Relaxed structures: ScNi6Si6

The amount of Pt in ScNi6Si6 was varied, by putting it in place of one Ni atom in cells of 39 and 13 atoms. In each cell the atoms and the lattice relaxed.

ScNi6Si6 (P6/mmm), relaxed in PBEsol (our DFT code):
{"group": "P6/mmm", "cell": {"a": 4.885, "c": 7.525}, "sites": [["Ni", "6i", 0, 0.5, 0.2498], ["Sc", "1a", 0, 0, 0], ["Si", "2c", "1/3", "2/3", 0], ["Si", "2d", "1/3", "2/3", 0.5], ["Si", "2e", 0, 0, 0.3444]]}

ScNi6Si6 (P6/mmm), relaxed in OFR2 (VASP):
{"group": "P6/mmm", "cell": {"a": 4.898, "c": 7.51}, "sites": [["Ni", "6i", 0, 0.5, 0.2502], ["Sc", "1a", 0, 0, 0], ["Si", "2c", "1/3", "2/3", 0], ["Si", "2d", "1/3", "2/3", 0.5], ["Si", "2e", 0, 0, 0.3443]]}

ScNi6Si6 (P6/mmm), relaxed in HSE06 (our DFT code):
{"group": "P6/mmm", "cell": {"a": 4.913, "c": 7.486}, "sites": [["Ni", "6i", 0, 0.5, 0.2502], ["Sc", "1a", 0, 0, 0], ["Si", "2c", "1/3", "2/3", 0], ["Si", "2d", "1/3", "2/3", 0.5], ["Si", "2e", 0, 0, 0.3449]]}

Pt substituting for Ni in ScNi6Si6 (P6/mmm), 5.56% Pt, relaxed in r2SCAN (our DFT code) (doubtful: the cells may differ in a second way, such as a distortion that only some of them made, so their differences needn't come from the stated change):
39
Lattice="-7.3476 4.2981 0.0007 0 -8.5962 0 4.8977 0 7.5627" pbc="T T T"
Sc -2.474 -4.298 0.008
Ni -1.158 -6.534 1.92
Pt -5.057 -4.298 1.928
Ni -0.161 -4.298 1.871
Ni -3.611 -2.173 1.889
Ni -1.158 -2.062 1.92
Ni -6.049 -1.929 1.873
Ni -2.493 0 1.863
Ni -6.049 1.929 1.873
Ni -3.611 2.173 1.889
Si -2.399 -4.298 2.618
Si -4.843 0 2.623
Si -0.141 0 2.628
Si 2.452 -7.009 3.81
Si 0.013 -5.694 3.786
Si 0.013 -2.902 3.786
Si 2.452 -1.587 3.81
Si -2.457 -1.423 3.788
Si -2.457 1.423 3.788
Si -2.458 -4.298 4.948
Si 0.004 0 4.95
Si 2.472 -4.298 4.969
Ni -1.287 -2.253 5.639
Ni -1.287 2.253 5.639
Ni 1.162 -6.553 5.658
Ni 3.623 -6.36 5.699
Ni 0.11 -4.298 5.71
Ni 3.623 -2.237 5.699
Ni 1.162 -2.044 5.658
Ni -2.344 0 5.674
Ni 2.547 0 5.657
Si -0.009 -2.763 7.528
Si -0.009 2.763 7.528
Si 2.459 -7.142 7.556
Sc -2.446 -4.298 7.557
Si 2.459 -1.454 7.556
Si -2.454 -1.438 7.555
Sc 0.01 0 7.551
Si -2.454 1.438 7.555

Pt substituting for Ni in ScNi6Si6 (P6/mmm), 5.56% Pt, relaxed in PBEsol (our DFT code):
39
Lattice="-7.3251 4.279 0.0001 0 -8.5581 0 4.8833 0 7.5605" pbc="T T T"
Sc -7.306 -4.279 0.001
Sc -2.464 -4.279 0.008
Ni -1.215 -6.426 1.91
Pt -4.897 -4.279 1.904
Ni -0.076 -4.279 1.873
Ni -1.215 -2.132 1.91
Ni -6.091 -2.022 1.879
Ni -3.665 -2.041 1.886
Ni -2.381 0 1.865
Ni -6.091 2.022 1.879
Ni -3.665 2.041 1.886
Si -2.361 -4.279 2.62
Si -4.882 0 2.613
Si -0.087 0 2.615
Si 2.45 -7.004 3.812
Si 0.003 -5.685 3.786
Si 0.003 -2.873 3.786
Si 2.45 -1.554 3.812
Si -2.449 -1.413 3.785
Si -2.449 1.413 3.785
Si -2.456 -4.279 4.961
Si 2.442 -4.279 4.97
Si 0.014 0 4.951
Ni -1.23 -2.147 5.642
Ni -1.23 2.147 5.642
Ni 1.214 -6.432 5.665
Ni 3.664 -6.415 5.693
Ni 0.005 -4.279 5.699
Ni 1.214 -2.126 5.665
Ni 3.664 -2.143 5.693
Ni -2.434 0 5.675
Ni 2.452 0 5.656
Si -0.007 -2.75 7.523
Sc 0.002 0 7.547
Si -0.007 2.75 7.523
Si 2.454 -7.124 7.553
Si 4.875 -5.713 7.553
Si 4.875 -2.845 7.553
Si 2.454 -1.434 7.553

Pt substituting for Ni in ScNi6Si6 (P6/mmm), 5.56% Pt, relaxed in HSE06 (our DFT code) (doubtful: the cells may differ in a second way, such as a distortion that only some of them made, so their differences needn't come from the stated change):
39
Lattice="-7.3526 4.3102 -0.0019 0 -8.6203 0 4.9037 0 7.524" pbc="T T T"
Sc -7.341 -4.31 -0.002
Sc -2.48 -4.31 0.013
Ni -2.464 0 1.836
Ni -1.173 -6.535 1.92
Pt -5.009 -4.31 1.895
Ni -0.143 -4.31 1.86
Ni -3.635 -2.141 1.891
Ni -1.173 -2.086 1.92
Ni -6.066 -1.964 1.854
Ni -6.066 1.964 1.854
Ni -3.635 2.141 1.891
Si -2.394 -4.31 2.608
Si -4.867 0 2.603
Si -0.12 0 2.608
Si 2.455 -7.048 3.791
Si 0.016 -5.712 3.764
Si 0.016 -2.908 3.764
Si 2.455 -1.573 3.791
Si -2.458 -1.421 3.769
Si -2.458 1.421 3.769
Si -2.458 -4.31 4.928
Si 2.471 -4.31 4.945
Si 0.011 0 4.922
Ni 1.178 -6.548 5.623
Ni -1.276 -2.24 5.601
Ni 1.178 -2.073 5.623
Ni -2.363 0 5.643
Ni 2.529 0 5.641
Ni -1.276 2.24 5.601
Ni 3.637 -6.396 5.672
Ni 0.086 -4.31 5.686
Ni 3.637 -2.224 5.672
Si 2.461 -7.154 7.518
Si 4.896 -5.754 7.514
Si 4.896 -2.866 7.514
Si -0.004 -2.758 7.483
Si 2.461 -1.467 7.518
Sc 0.012 0 7.506
Si -0.004 2.758 7.483

Pt substituting for Ni in ScNi6Si6 (P6/mmm), 16.7% Pt, relaxed in r2SCAN (our DFT code):
13
Lattice="4.9091 0 0 -2.4546 4.4096 0 0 0 7.6017" pbc="T T T"
Pt 2.455 0 1.765
Ni -1.227 2.205 1.983
Ni 1.227 2.205 1.983
Si 0 0 2.633
Si 2.455 1.533 3.851
Si 0 2.877 3.851
Si 0 0 4.983
Ni 2.455 0 5.66
Ni -1.227 2.205 5.7
Ni 1.227 2.205 5.7
Sc 0 0 7.582
Si 2.455 1.617 7.561
Si 0 2.792 7.561

Pt substituting for Ni in ScNi6Si6 (P6/mmm), 16.7% Pt, relaxed in PBEsol (our DFT code):
13
Lattice="4.8939 0 0 -2.447 4.3813 0 0 0 7.6076" pbc="T T T"
Pt 2.447 0 1.749
Ni -1.223 2.191 1.988
Ni 1.223 2.191 1.988
Si 0 0 2.637
Si 2.447 1.504 3.854
Si 0 2.877 3.854
Si 0 0 4.994
Ni 2.447 0 5.678
Ni -1.223 2.191 5.702
Ni 1.223 2.191 5.702
Sc 0 0 7.592
Si 2.447 1.606 7.561
Si 0 2.776 7.561

Pt substituting for Ni in ScNi6Si6 (P6/mmm), 16.7% Pt, relaxed in OFR2 (VASP):
13
Lattice="4.9045 0 0 -2.4523 4.4041 0 0 0 7.5904" pbc="T T T"
Pt 2.452 0 1.753
Ni -1.226 2.202 1.985
Ni 1.226 2.202 1.985
Si 0 0 2.625
Si 2.452 1.526 3.846
Si 0 2.879 3.846
Si 0 0 4.982
Ni 2.452 0 5.65
Ni -1.226 2.202 5.691
Ni 1.226 2.202 5.691
Si 2.452 1.618 7.549
Si 0 2.786 7.549
Sc 0 0 7.572

Pt substituting for Ni in ScNi6Si6 (P6/mmm), 16.7% Pt, relaxed in HSE06 (our DFT code):
13
Lattice="4.9119 0 0 -2.456 4.4134 0 0 0 7.5653" pbc="T T T"
Pt 2.456 0 1.754
Ni -1.228 2.207 1.974
Ni 1.228 2.207 1.974
Si 0 0 2.624
Si 2.456 1.528 3.832
Si 0 2.885 3.832
Si 0 0 4.963
Ni 2.456 0 5.635
Ni -1.228 2.207 5.671
Ni 1.228 2.207 5.671
Si 2.456 1.617 7.52
Si 0 2.796 7.52
Sc 0 0 7.552
